Relaxed point defects in SiC (P3m1)

Each is one defect in a periodic cell, named by the atoms that it adds and removes. Nearby atoms may have rearranged, and its site needn't be the most stable one. Unless it was free, the lattice is the bulk crystal's, which may come from another functional.

Fe in place of one Si atom (C90FeSi89, charge -2, atomic moments summing to 3.5 μB), loosely relaxed in r2SCAN:
180
Lattice="9.2341 0 0 4.6171 7.997 0 0 0 25.182" pbc="T T T"
Si 0.007 0.003 -0.001
C 4.618 2.666 1.884
C 7.697 2.666 1.883
C 10.774 2.683 1.911
C 6.157 5.334 1.883
C 9.236 5.333 1.888
C 12.311 5.333 1.888
C 7.711 7.989 1.911
C 10.774 7.995 1.888
C 13.837 7.989 1.911
Si 3.08 1.779 2.505
Si 6.16 1.779 2.499
Si 9.24 1.779 2.503
Si 4.62 4.447 2.5
Si 7.699 4.446 2.499
Si 10.777 4.451 2.514
Si 6.159 7.116 2.503
Si 9.242 7.11 2.513
Si 12.311 7.11 2.514
C 3.085 1.785 4.415
C 6.162 1.783 4.41
C 9.24 1.785 4.414
C 4.622 4.45 4.411
C 7.702 4.45 4.411
C 10.779 4.454 4.421
C 6.162 7.115 4.414
C 9.244 7.114 4.421
C 12.314 7.113 4.421
Si 0.002 0.004 5.023
Si 3.082 0.004 5.025
Si 6.159 0.004 5.031
Si 1.542 2.671 5.025
Si 4.62 2.67 5.024
Si 7.698 2.669 5.024
Si 3.08 5.336 5.03
Si 6.159 5.336 5.024
Si 9.238 5.336 5.03
C 0.001 0.003 6.922
C 3.08 0.004 6.923
C 6.158 0.005 6.927
C 1.541 2.669 6.924
C 4.62 2.669 6.923
C 7.696 2.669 6.923
C 3.081 5.334 6.927
C 6.158 5.334 6.923
C 9.236 5.334 6.926
Si 1.538 0.889 7.549
Si 4.615 0.89 7.551
Si 7.695 0.89 7.55
Si 3.077 3.554 7.551
Si 6.155 3.555 7.55
Si 9.233 3.554 7.55
Si 4.617 6.221 7.55
Si 7.694 6.221 7.55
Si 10.772 6.22 7.552
C 1.537 0.886 9.447
C 4.615 0.886 9.449
C 7.693 0.886 9.448
C 3.076 3.551 9.449
C 6.154 3.552 9.448
C 9.232 3.551 9.448
C 4.615 6.217 9.448
C 7.692 6.217 9.448
C 10.771 6.217 9.449
Si 0.001 0.001 10.073
Si 3.078 0.001 10.073
Si 6.157 0.001 10.073
Si 1.539 2.665 10.073
Si 4.618 2.666 10.074
Si 7.696 2.666 10.074
Si 3.079 5.332 10.073
Si 6.157 5.332 10.074
Si 9.234 5.332 10.073
C 0.004 0.004 11.957
C 3.08 0.004 11.958
C 6.159 0.004 11.958
C 1.542 2.668 11.958
C 4.62 2.669 11.959
C 7.698 2.669 11.958
C 3.081 5.335 11.958
C 6.159 5.335 11.958
C 9.236 5.335 11.958
Si 3.084 1.783 12.597
Si 6.162 1.784 12.597
Si 9.239 1.783 12.597
Si 4.623 4.449 12.597
Si 7.7 4.449 12.597
Si 10.779 4.449 12.595
Si 6.161 7.114 12.597
Si 9.239 7.115 12.594
Si 12.319 7.115 12.595
C 3.086 1.788 14.482
C 6.163 1.788 14.483
C 9.241 1.787 14.483
C 4.624 4.452 14.483
C 7.702 4.453 14.483
C 10.781 4.452 14.479
C 6.163 7.118 14.483
C 9.241 7.119 14.479
C 12.32 7.119 14.479
Si 0.005 0.007 15.12
Si 3.082 0.007 15.12
Si 6.161 0.006 15.116
Si 1.543 2.672 15.12
Si 4.622 2.673 15.122
Si 7.699 2.673 15.122
Si 6.161 5.338 15.122
Si 9.239 5.339 15.116
Si 12.316 5.339 15.116
C 0.002 0.004 16.993
C 3.08 0.004 16.993
C 6.158 0.003 16.987
C 1.541 2.67 16.992
C 4.62 2.671 16.997
C 7.696 2.67 16.997
C 6.157 5.335 16.998
C 9.238 5.337 16.986
C 12.313 5.337 16.987
Si 1.539 0.89 17.643
Si 4.618 0.887 17.635
Si 7.692 0.887 17.636
Si 3.075 3.559 17.634
Si 6.155 3.555 17.645
Si 9.236 3.56 17.632
Si 4.612 6.221 17.635
Si 7.699 6.221 17.633
Si 10.772 6.222 17.633
C 1.537 0.886 19.511
C 4.617 0.884 19.5
C 7.688 0.883 19.501
C 3.075 3.557 19.498
C 6.153 3.551 19.521
C 9.234 3.559 19.496
C 4.608 6.215 19.501
C 7.699 6.215 19.498
C 10.769 6.218 19.508
Si 10.769 4.435 20.147
Si 9.226 7.106 20.148
Si 12.308 7.104 20.148
Si 3.079 1.778 20.167
Si 6.15 1.766 20.164
Si 9.221 1.78 20.163
Si 4.606 4.439 20.164
Si 7.695 4.439 20.165
Si 6.152 7.091 20.161
C 3.164 1.827 21.989
C 9.122 1.829 21.98
C 10.765 4.434 22.035
C 6.147 6.965 21.98
C 9.226 7.099 22.036
C 12.299 7.097 22.037
C 6.148 1.757 22.051
C 4.601 4.439 22.052
C 7.697 4.438 22.051
Si 4.59 0.893 22.644
Si 7.703 0.893 22.647
Si 3.07 3.523 22.642
Si 6.154 3.55 22.649
Si 9.23 3.52 22.641
Si 4.624 6.216 22.649
Si 7.67 6.223 22.646
Si 10.765 6.212 22.65
Fe 1.517 0.852 22.734
C 10.767 6.214 24.55
C 4.612 0.882 24.552
C 7.691 0.879 24.554
C 3.071 3.549 24.551
C 9.234 3.549 24.551
C 6.152 3.551 24.551
C 4.608 6.217 24.555
C 7.694 6.217 24.554
C 1.535 0.881 24.735
Si 3.069 0.002 25.177
Si 6.154 0.001 25.16
Si 1.538 2.653 25.176
Si 4.613 2.663 25.157
Si 7.699 2.662 25.156
Si 3.079 5.326 25.161
Si 6.156 5.335 25.157
Si 9.228 5.326 25.161

Fe in place of one Si atom (C90FeSi89), relaxed in r2SCAN:
180
Lattice="9.2341 0 0 4.6171 7.997 0 0 0 25.182" pbc="T T T"
Si 3.075 0.002 -0.001
Si 6.153 0.001 -0.001
Si 9.231 0.002 -0.002
Si 4.614 2.668 -0.001
Si 7.693 2.667 -0.001
Si 10.77 2.667 -0.002
Si 6.153 5.333 -0.001
Si 9.232 5.333 -0.001
Si 12.309 5.333 -0.002
C 3.076 0.003 1.887
C 6.154 0.003 1.887
C 9.232 0.003 1.887
C 4.616 2.669 1.887
C 7.694 2.668 1.888
C 10.771 2.669 1.887
C 6.155 5.334 1.887
C 9.232 5.334 1.887
C 12.31 5.334 1.887
Si 3.078 1.782 2.517
Si 6.157 1.782 2.518
Si 9.235 1.782 2.517
Si 4.618 4.448 2.517
Si 7.696 4.448 2.518
Si 10.774 4.448 2.517
Si 6.156 7.113 2.517
Si 9.235 7.113 2.517
Si 12.313 7.113 2.517
C 3.08 1.783 4.411
C 6.158 1.783 4.412
C 9.236 1.783 4.412
C 4.619 4.448 4.411
C 7.697 4.448 4.412
C 10.775 4.448 4.412
C 6.158 7.114 4.411
C 9.236 7.114 4.412
C 12.314 7.114 4.412
Si 3.077 0.003 5.035
Si 6.155 0.003 5.035
Si 9.233 0.003 5.035
Si 4.616 2.668 5.035
Si 7.694 2.668 5.036
Si 10.772 2.668 5.035
Si 6.155 5.334 5.035
Si 9.233 5.334 5.035
Si 12.311 5.334 5.035
C 3.076 0.002 6.923
C 6.154 0.002 6.923
C 9.232 0.002 6.923
C 4.615 2.668 6.923
C 7.693 2.668 6.924
C 10.771 2.668 6.923
C 6.154 5.333 6.923
C 9.232 5.333 6.923
C 12.31 5.333 6.923
Si 1.534 0.889 7.553
Si 4.613 0.889 7.553
Si 7.69 0.888 7.554
Si 3.074 3.554 7.553
Si 6.152 3.554 7.555
Si 9.229 3.554 7.554
Si 4.612 6.22 7.553
Si 7.69 6.22 7.553
Si 10.769 6.22 7.554
C 1.531 0.888 9.447
C 4.609 0.888 9.448
C 7.687 0.887 9.449
C 3.071 3.553 9.448
C 6.148 3.553 9.449
C 9.227 3.553 9.449
C 4.61 6.218 9.448
C 7.687 6.219 9.448
C 10.766 6.219 9.448
Si 3.073 0.002 10.071
Si 6.15 0.001 10.072
Si 9.229 0.001 10.071
Si 4.612 2.667 10.072
Si 7.69 2.667 10.072
Si 10.769 2.667 10.071
Si 6.151 5.333 10.072
Si 9.229 5.333 10.071
Si 12.307 5.333 10.071
C 3.073 0.003 11.958
C 6.151 0.003 11.96
C 9.23 0.002 11.959
C 4.613 2.669 11.96
C 7.69 2.669 11.96
C 10.769 2.668 11.959
C 6.151 5.333 11.96
C 9.228 5.333 11.959
C 12.308 5.333 11.96
Si 3.077 1.783 12.589
Si 6.154 1.782 12.592
Si 9.231 1.782 12.588
Si 4.615 4.448 12.592
Si 7.693 4.448 12.592
Si 10.77 4.447 12.589
Si 6.154 7.112 12.588
Si 9.231 7.113 12.589
Si 12.31 7.113 12.588
C 3.081 1.785 14.481
C 6.157 1.785 14.488
C 9.234 1.785 14.481
C 4.619 4.449 14.488
C 7.696 4.45 14.488
C 10.774 4.451 14.485
C 6.157 7.115 14.482
C 9.236 7.113 14.485
C 12.312 7.114 14.483
Si 3.072 0.009 15.105
Si 6.154 0.005 15.11
Si 9.236 0.007 15.101
Si 1.538 2.663 15.106
Si 4.616 2.67 15.113
Si 7.695 2.67 15.112
Si 6.155 5.337 15.113
Si 9.233 5.335 15.114
Si 12.311 5.335 15.111
C 6.152 0.002 17
C 4.621 2.673 17.003
C 7.692 2.674 17.002
C 10.772 2.68 16.996
C 6.155 5.333 17.003
C 9.232 5.336 17.001
C 12.309 5.333 17
C 7.703 7.996 16.995
C 13.832 7.993 16.996
Fe 1.526 0.885 17.626
Si 4.609 0.903 17.637
Si 7.686 0.906 17.64
Si 3.082 3.546 17.636
Si 6.154 3.557 17.628
Si 9.227 3.556 17.631
Si 4.621 6.213 17.639
Si 7.688 6.219 17.632
Si 10.767 6.219 17.629
C 1.531 0.888 19.53
C 4.613 0.89 19.521
C 7.685 0.891 19.522
C 3.075 3.554 19.521
C 6.15 3.555 19.518
C 9.227 3.557 19.518
C 4.611 6.215 19.522
C 7.69 6.218 19.519
C 10.768 6.22 19.516
Si 3.073 1.776 20.144
Si 9.22 1.78 20.144
Si 7.688 4.441 20.149
Si 10.766 4.44 20.147
Si 6.148 7.1 20.144
Si 9.226 7.106 20.146
Si 12.305 7.107 20.147
Si 6.147 1.776 20.152
Si 4.609 4.439 20.153
C 3.068 1.773 22.045
C 6.145 1.773 22.045
C 9.223 1.774 22.045
C 4.607 4.438 22.046
C 7.684 4.439 22.043
C 10.763 4.438 22.041
C 6.146 7.103 22.045
C 9.224 7.104 22.041
C 12.302 7.104 22.042
Si 1.531 0.887 22.665
Si 4.609 0.886 22.667
Si 7.687 0.886 22.666
Si 3.07 3.553 22.667
Si 6.149 3.552 22.669
Si 9.227 3.554 22.666
Si 4.609 6.217 22.667
Si 7.688 6.218 22.667
Si 10.766 6.218 22.665
C 1.533 0.888 24.555
C 4.611 0.888 24.556
C 7.689 0.888 24.555
C 3.072 3.553 24.556
C 6.151 3.553 24.557
C 9.228 3.554 24.555
C 4.611 6.219 24.556
C 7.69 6.219 24.556
C 10.767 6.219 24.553

Fe in place of one Si atom (C90FeSi89, charge -3, atomic moments summing to 3.2 μB), relaxed in r2SCAN:
180
Lattice="9.2341 0 0 4.6171 7.997 0 0 0 25.182" pbc="T T T"
Si 1.54 2.658 0.026
Si 7.681 2.659 0.014
Si 3.081 5.318 -0.002
Si 9.232 5.314 0.007
Si 4.612 7.974 0.012
Si 7.686 7.991 0.006
Si 10.775 7.99 0.004
C 7.597 2.712 1.836
C 4.612 7.88 1.834
C 1.636 2.718 1.852
C 4.618 2.657 1.884
C 6.162 5.33 1.882
C 9.234 5.323 1.889
C 12.309 5.33 1.884
C 7.693 7.993 1.889
C 10.77 7.99 1.889
Si 3.071 1.792 2.501
Si 6.172 1.792 2.498
Fe 9.239 1.774 2.524
Si 4.623 4.444 2.497
Si 7.69 4.412 2.494
Si 10.786 4.423 2.501
Si 6.13 7.114 2.494
Si 9.234 7.104 2.506
Si 12.337 7.11 2.497
C 3.091 1.786 4.414
C 6.172 1.786 4.411
C 4.627 4.448 4.408
C 7.701 4.446 4.409
C 10.787 4.45 4.415
C 6.162 7.113 4.409
C 9.243 7.113 4.412
C 12.328 7.118 4.41
C 9.256 1.792 4.556
Si 3.077 0.007 5.015
Si 6.169 0.007 5.014
Si 9.247 0.031 5.025
Si 4.628 2.666 5.017
Si 7.728 2.662 5.027
Si 10.768 2.663 5.039
Si 3.085 5.34 5.016
Si 6.164 5.336 5.016
Si 9.24 5.326 5.015
C 3.081 0.005 6.923
C 6.16 0.005 6.921
C 4.622 2.673 6.925
C 7.686 2.678 6.946
C 3.085 5.337 6.925
C 6.159 5.336 6.925
C 9.238 5.336 6.923
C 4.621 7.988 6.946
C 1.558 2.68 6.951
Si 1.537 0.894 7.545
Si 4.619 0.893 7.541
Si 7.699 0.893 7.545
Si 9.235 3.554 7.545
Si 7.695 6.222 7.542
Si 10.776 6.222 7.541
Si 3.085 3.561 7.554
Si 6.156 3.559 7.553
Si 4.619 6.222 7.553
C 4.616 0.892 9.448
C 7.694 6.223 9.448
C 10.773 6.222 9.448
C 1.539 0.891 9.453
C 7.693 0.891 9.453
C 3.081 3.56 9.458
C 6.152 3.56 9.458
C 9.233 3.558 9.453
C 4.616 6.219 9.458
Si 3.08 0.007 10.068
Si 6.158 0.006 10.068
Si 9.236 0.005 10.069
Si 4.619 2.673 10.073
Si 7.696 2.672 10.069
Si 10.776 2.673 10.068
Si 3.081 5.338 10.073
Si 6.157 5.337 10.073
Si 9.236 5.337 10.068
C 3.08 0.01 11.96
C 6.157 0.01 11.959
C 9.236 0.01 11.96
C 4.619 2.675 11.963
C 7.697 2.676 11.961
C 10.775 2.676 11.96
C 6.159 5.342 11.963
C 9.236 5.342 11.96
C 12.313 5.342 11.963
Si 3.082 1.791 12.597
Si 6.161 1.791 12.597
Si 9.239 1.791 12.595
Si 4.621 4.457 12.597
Si 7.7 4.457 12.597
Si 10.777 4.457 12.597
Si 6.16 7.123 12.597
Si 9.238 7.122 12.597
Si 12.316 7.123 12.597
C 3.083 1.799 14.485
C 6.162 1.8 14.486
C 9.239 1.8 14.484
C 4.622 4.466 14.486
C 7.701 4.466 14.486
C 10.778 4.466 14.485
C 6.162 7.132 14.486
C 9.239 7.131 14.486
C 12.317 7.132 14.485
Si 3.081 0.019 15.122
Si 6.158 0.018 15.122
Si 9.237 0.019 15.12
Si 4.619 2.683 15.121
Si 7.698 2.684 15.12
Si 10.776 2.684 15.12
Si 6.159 5.35 15.12
Si 9.237 5.35 15.122
Si 12.314 5.35 15.12
C 3.077 0.009 17
C 6.156 0.009 17
C 9.234 0.01 16.998
C 4.616 2.674 16.999
C 7.695 2.674 16.998
C 10.772 2.674 16.998
C 6.156 5.341 16.999
C 9.233 5.34 17
C 12.311 5.341 16.999
Si 1.535 0.892 17.629
Si 4.615 0.893 17.628
Si 7.692 0.892 17.629
Si 3.075 3.558 17.625
Si 6.154 3.557 17.626
Si 9.231 3.557 17.629
Si 4.614 6.225 17.626
Si 7.692 6.224 17.629
Si 10.771 6.224 17.628
C 1.534 0.881 19.512
C 4.612 0.88 19.511
C 7.691 0.881 19.511
C 3.071 3.545 19.506
C 6.153 3.546 19.507
C 9.229 3.546 19.512
C 4.613 6.214 19.507
C 7.691 6.212 19.512
C 10.767 6.212 19.511
Si 3.07 1.764 20.143
Si 6.149 1.765 20.14
Si 9.227 1.765 20.145
Si 4.609 4.43 20.13
Si 7.689 4.431 20.142
Si 10.765 4.43 20.143
Si 6.149 7.097 20.142
Si 9.227 7.096 20.144
Si 12.305 7.096 20.14
C 3.068 1.753 22.033
C 6.146 1.753 22.03
C 9.224 1.754 22.037
C 4.605 4.418 22.011
C 7.687 4.42 22.033
C 10.761 4.42 22.033
C 6.148 7.087 22.033
C 9.224 7.085 22.037
C 12.301 7.085 22.03
Si 1.532 0.87 22.675
Si 4.61 0.871 22.668
Si 7.687 0.868 22.671
Si 3.075 3.537 22.659
Si 6.142 3.538 22.655
Si 9.227 3.534 22.675
Si 4.61 6.193 22.655
Si 7.687 6.2 22.67
Si 10.768 6.2 22.668
C 7.688 0.875 24.544
C 3.076 3.543 24.528
C 6.141 3.545 24.521
C 4.61 6.196 24.52
C 1.532 0.876 24.551
C 4.611 0.875 24.551
C 9.228 3.539 24.551
C 7.69 6.207 24.552
C 10.767 6.207 24.551
Si 4.614 2.663 25.179
Si 6.147 5.318 25.179

Fe in place of one Si atom (C90FeSi89, charge -1, atomic moments summing to 4.2 μB), relaxed in r2SCAN:
180
Lattice="9.2341 0 0 4.6171 7.997 0 0 0 25.182" pbc="T T T"
Si 3.075 0.002 0.003
Si 6.158 0.002 0.003
Si 1.548 2.671 0.002
Si 7.686 2.67 0.002
Si 9.234 5.328 0.003
Si 4.616 7.988 0.003
C 1.63 2.72 1.845
C 7.61 2.718 1.846
C 4.618 7.9 1.846
C 3.078 0.002 1.887
C 6.156 0.001 1.888
C 4.62 2.666 1.882
C 6.16 5.335 1.882
C 9.235 5.331 1.887
C 12.313 5.336 1.882
Si 3.08 1.789 2.509
Si 6.165 1.789 2.508
Fe 9.24 1.783 2.52
Si 4.623 4.449 2.507
Si 7.689 4.437 2.506
Si 10.783 4.441 2.508
Si 6.147 7.11 2.505
Si 9.236 7.111 2.511
Si 12.326 7.113 2.507
C 3.082 1.784 4.412
C 6.161 1.783 4.412
C 4.621 4.447 4.41
C 7.698 4.446 4.412
C 10.78 4.446 4.412
C 6.159 7.113 4.411
C 9.238 7.112 4.411
C 12.318 7.114 4.412
C 9.24 1.783 4.526
Si 3.076 0.004 5.025
Si 6.16 0.003 5.025
Si 9.236 0.009 5.039
Si 4.619 2.666 5.026
Si 7.702 2.665 5.039
Si 10.77 2.665 5.04
Si 6.158 5.334 5.026
Si 9.236 5.329 5.025
Si 12.313 5.335 5.026
C 3.078 0.001 6.924
C 6.157 0.002 6.924
C 1.549 2.672 6.943
C 4.619 2.669 6.926
C 7.687 2.672 6.943
C 3.08 5.332 6.926
C 6.156 5.332 6.926
C 9.235 5.332 6.924
C 4.618 7.988 6.943
Si 4.615 0.888 7.547
Si 7.693 6.219 7.548
Si 10.772 6.219 7.547
Si 1.536 0.888 7.552
Si 7.695 0.888 7.552
Si 3.08 3.555 7.556
Si 6.152 3.555 7.556
Si 9.233 3.552 7.552
Si 4.616 6.216 7.555
C 1.536 0.886 9.455
C 4.614 0.887 9.45
C 7.691 0.886 9.455
C 3.077 3.554 9.457
C 6.151 3.553 9.457
C 9.231 3.553 9.455
C 4.614 6.215 9.457
C 7.692 6.218 9.451
C 10.77 6.218 9.45
Si 0 0 10.07
Si 3.078 0 10.069
Si 6.155 0 10.069
Si 1.539 2.667 10.07
Si 4.617 2.666 10.072
Si 7.694 2.667 10.07
Si 3.078 5.332 10.072
Si 6.155 5.332 10.072
Si 9.234 5.332 10.069
C 0 0.001 11.963
C 3.079 0.001 11.962
C 6.156 0.001 11.962
C 1.54 2.667 11.963
C 4.618 2.666 11.964
C 7.695 2.667 11.963
C 6.157 5.333 11.964
C 9.235 5.333 11.962
C 12.312 5.333 11.964
Si 3.081 1.781 12.59
Si 6.159 1.781 12.591
Si 9.237 1.781 12.59
Si 4.62 4.446 12.59
Si 7.699 4.446 12.59
Si 10.776 4.446 12.59
Si 6.16 7.113 12.59
Si 9.237 7.112 12.59
Si 12.315 7.113 12.591
C 3.084 1.783 14.486
C 6.162 1.783 14.487
C 9.24 1.783 14.486
C 4.623 4.448 14.486
C 7.701 4.449 14.486
C 10.779 4.449 14.486
C 6.162 7.114 14.486
C 9.24 7.114 14.487
C 12.318 7.114 14.487
Si 0.003 0.004 15.109
Si 3.081 0.004 15.11
Si 6.159 0.004 15.111
Si 1.542 2.669 15.109
Si 4.62 2.669 15.11
Si 7.699 2.669 15.11
Si 3.081 5.335 15.11
Si 6.159 5.335 15.11
Si 9.237 5.334 15.111
C 0.002 0.003 16.996
C 3.08 0.002 16.997
C 6.158 0.003 16.998
C 1.541 2.668 16.996
C 4.619 2.668 16.997
C 7.697 2.668 16.996
C 3.08 5.334 16.997
C 6.158 5.334 16.997
C 9.236 5.334 16.997
Si 1.538 0.889 17.626
Si 4.616 0.889 17.626
Si 7.695 0.889 17.626
Si 3.077 3.554 17.624
Si 6.156 3.554 17.625
Si 9.234 3.554 17.626
Si 4.617 6.221 17.625
Si 7.694 6.22 17.626
Si 10.773 6.22 17.626
C 1.536 0.887 19.509
C 4.615 0.887 19.509
C 7.693 0.887 19.509
C 3.075 3.552 19.506
C 6.155 3.552 19.507
C 9.232 3.552 19.509
C 4.615 6.22 19.506
C 7.693 6.218 19.509
C 10.771 6.219 19.509
Si 3.073 1.773 20.145
Si 6.152 1.773 20.145
Si 9.23 1.774 20.148
Si 4.612 4.439 20.138
Si 7.691 4.439 20.146
Si 10.768 4.439 20.145
Si 6.152 7.105 20.146
Si 9.229 7.105 20.147
Si 12.307 7.105 20.145
C 3.071 1.771 22.032
C 6.149 1.771 22.032
C 9.227 1.771 22.036
C 4.61 4.437 22.017
C 7.689 4.438 22.033
C 10.766 4.437 22.032
C 6.15 7.103 22.033
C 9.227 7.103 22.036
C 12.305 7.103 22.032
Si 1.535 0.885 22.67
Si 4.613 0.886 22.668
Si 7.69 0.885 22.67
Si 3.078 3.553 22.658
Si 6.148 3.554 22.658
Si 9.23 3.551 22.671
Si 4.613 6.212 22.658
Si 7.69 6.216 22.669
Si 10.77 6.216 22.668
C 1.536 0.887 24.549
C 4.614 0.886 24.55
C 7.692 0.886 24.548
C 3.083 3.557 24.528
C 6.146 3.556 24.529
C 9.231 3.551 24.549
C 4.614 6.21 24.529
C 10.77 6.218 24.55
C 7.693 6.218 24.551
Si 4.617 2.67 25.177
Si 3.082 5.33 25.178
Si 6.153 5.33 25.179

Fe in place of one Si atom (C90FeSi89, charge +1, atomic moments summing to 1 μB), relaxed in r2SCAN:
180
Lattice="9.2341 0 0 4.6171 7.997 0 0 0 25.182" pbc="T T T"
Si 3.073 0.001 0.001
Si 6.151 0.001 0
Si 9.229 0 0.001
Si 4.613 2.666 0.002
Si 7.691 2.667 0.002
Si 10.768 2.666 0.001
Si 6.151 5.332 0.003
Si 9.23 5.332 0.001
Si 12.307 5.332 0
C 3.075 0.002 1.885
C 6.153 0.003 1.883
C 9.231 0.002 1.884
C 4.614 2.668 1.885
C 7.692 2.668 1.885
C 10.77 2.668 1.884
C 6.153 5.334 1.885
C 9.231 5.334 1.884
C 12.309 5.333 1.883
Si 3.078 1.781 2.517
Si 6.155 1.781 2.517
Si 9.233 1.782 2.517
Si 4.616 4.447 2.517
Si 7.694 4.447 2.518
Si 10.773 4.447 2.516
Si 6.155 7.113 2.518
Si 9.233 7.113 2.517
Si 12.312 7.113 2.516
C 3.079 1.782 4.41
C 6.156 1.782 4.41
C 9.235 1.782 4.41
C 4.617 4.448 4.41
C 7.696 4.448 4.41
C 10.773 4.448 4.409
C 6.157 7.114 4.41
C 9.234 7.113 4.41
C 12.313 7.113 4.409
Si 3.076 0.003 5.033
Si 6.154 0.002 5.032
Si 9.231 0.002 5.033
Si 4.614 2.668 5.033
Si 7.693 2.668 5.033
Si 10.771 2.668 5.033
Si 6.154 5.334 5.033
Si 9.232 5.334 5.033
Si 12.309 5.334 5.032
C 3.075 0.002 6.923
C 6.153 0.002 6.922
C 9.23 0.002 6.922
C 4.614 2.668 6.923
C 7.692 2.667 6.922
C 10.77 2.668 6.922
C 6.153 5.333 6.922
C 9.231 5.333 6.923
C 12.309 5.333 6.922
Si 1.533 0.888 7.549
Si 4.612 0.888 7.55
Si 7.689 0.888 7.55
Si 3.072 3.554 7.549
Si 6.151 3.554 7.549
Si 9.228 3.554 7.549
Si 4.611 6.219 7.549
Si 7.689 6.219 7.549
Si 10.767 6.22 7.55
C 1.531 0.887 9.447
C 4.609 0.887 9.449
C 7.686 0.887 9.449
C 3.07 3.553 9.449
C 6.148 3.553 9.447
C 9.225 3.553 9.448
C 4.608 6.218 9.449
C 7.687 6.218 9.448
C 10.765 6.218 9.45
Si 3.072 0.001 10.062
Si 6.151 0.001 10.066
Si 9.228 0.001 10.063
Si 4.613 2.667 10.063
Si 7.689 2.667 10.064
Si 10.767 2.667 10.062
Si 6.15 5.332 10.064
Si 9.228 5.332 10.065
Si 12.306 5.333 10.066
C 3.074 0.002 11.958
C 6.151 0.002 11.965
C 9.23 0.002 11.959
C 4.614 2.669 11.958
C 7.689 2.669 11.959
C 10.769 2.669 11.958
C 6.151 5.332 11.96
C 9.228 5.333 11.962
C 12.307 5.333 11.965
Si 3.079 1.783 12.573
Si 6.154 1.783 12.583
Si 9.23 1.783 12.573
Si 4.616 4.447 12.584
Si 7.692 4.447 12.584
Si 10.77 4.446 12.581
Si 6.155 7.111 12.575
Si 9.231 7.112 12.581
Si 12.312 7.114 12.581
C 3.084 1.787 14.475
C 6.158 1.785 14.487
C 9.233 1.785 14.478
C 7.697 4.449 14.487
C 4.619 4.451 14.488
C 10.774 4.451 14.492
C 6.158 7.113 14.48
C 9.237 7.114 14.491
C 12.317 7.117 14.494
Si 0.011 0.012 15.082
Si 3.069 0.013 15.076
Si 6.155 0.009 15.104
Si 1.541 2.658 15.077
Si 4.619 2.673 15.102
Si 7.692 2.671 15.103
Si 3.08 5.334 15.105
Si 6.156 5.334 15.103
Si 9.23 5.334 15.107
C 3.082 0.02 16.988
C 6.151 0.001 16.999
C 1.554 2.664 16.988
C 4.626 2.677 16.998
C 7.692 2.674 16.999
C 6.157 5.335 16.999
C 9.233 5.334 17
C 12.306 5.333 16.999
C 13.835 7.994 17.013
Fe 1.525 0.883 17.624
Si 4.622 0.919 17.647
Si 3.101 3.55 17.646
Si 6.157 3.561 17.632
Si 9.214 3.553 17.639
Si 4.626 6.193 17.65
Si 7.682 6.209 17.64
Si 10.766 6.22 17.634
Si 7.674 0.918 17.651
C 1.518 0.878 19.509
C 4.611 0.889 19.52
C 7.677 0.889 19.523
C 3.072 3.554 19.52
C 6.149 3.553 19.517
C 9.226 3.557 19.515
C 4.606 6.21 19.523
C 7.691 6.215 19.515
C 10.765 6.219 19.514
Si 3.082 1.782 20.143
Si 9.2 1.788 20.149
Si 6.147 7.077 20.149
Si 6.142 1.779 20.165
Si 4.61 4.435 20.164
Si 7.684 4.438 20.158
Si 10.763 4.442 20.154
Si 9.226 7.104 20.154
Si 12.299 7.103 20.155
C 3.059 1.768 22.034
C 6.142 1.773 22.047
C 9.223 1.771 22.038
C 4.604 4.435 22.047
C 7.683 4.437 22.042
C 10.76 4.438 22.039
C 6.144 7.104 22.039
C 9.222 7.102 22.039
C 12.299 7.103 22.04
Si 1.527 0.885 22.672
Si 4.606 0.882 22.671
Si 7.683 0.883 22.672
Si 3.065 3.552 22.671
Si 6.147 3.551 22.677
Si 9.226 3.554 22.672
Si 4.604 6.216 22.672
Si 7.688 6.216 22.672
Si 10.763 6.217 22.671
C 1.531 0.887 24.552
C 4.608 0.888 24.552
C 7.689 0.888 24.552
C 3.07 3.55 24.552
C 6.149 3.553 24.556
C 9.227 3.552 24.552
C 4.611 6.218 24.552
C 7.687 6.219 24.553
C 10.766 6.218 24.552
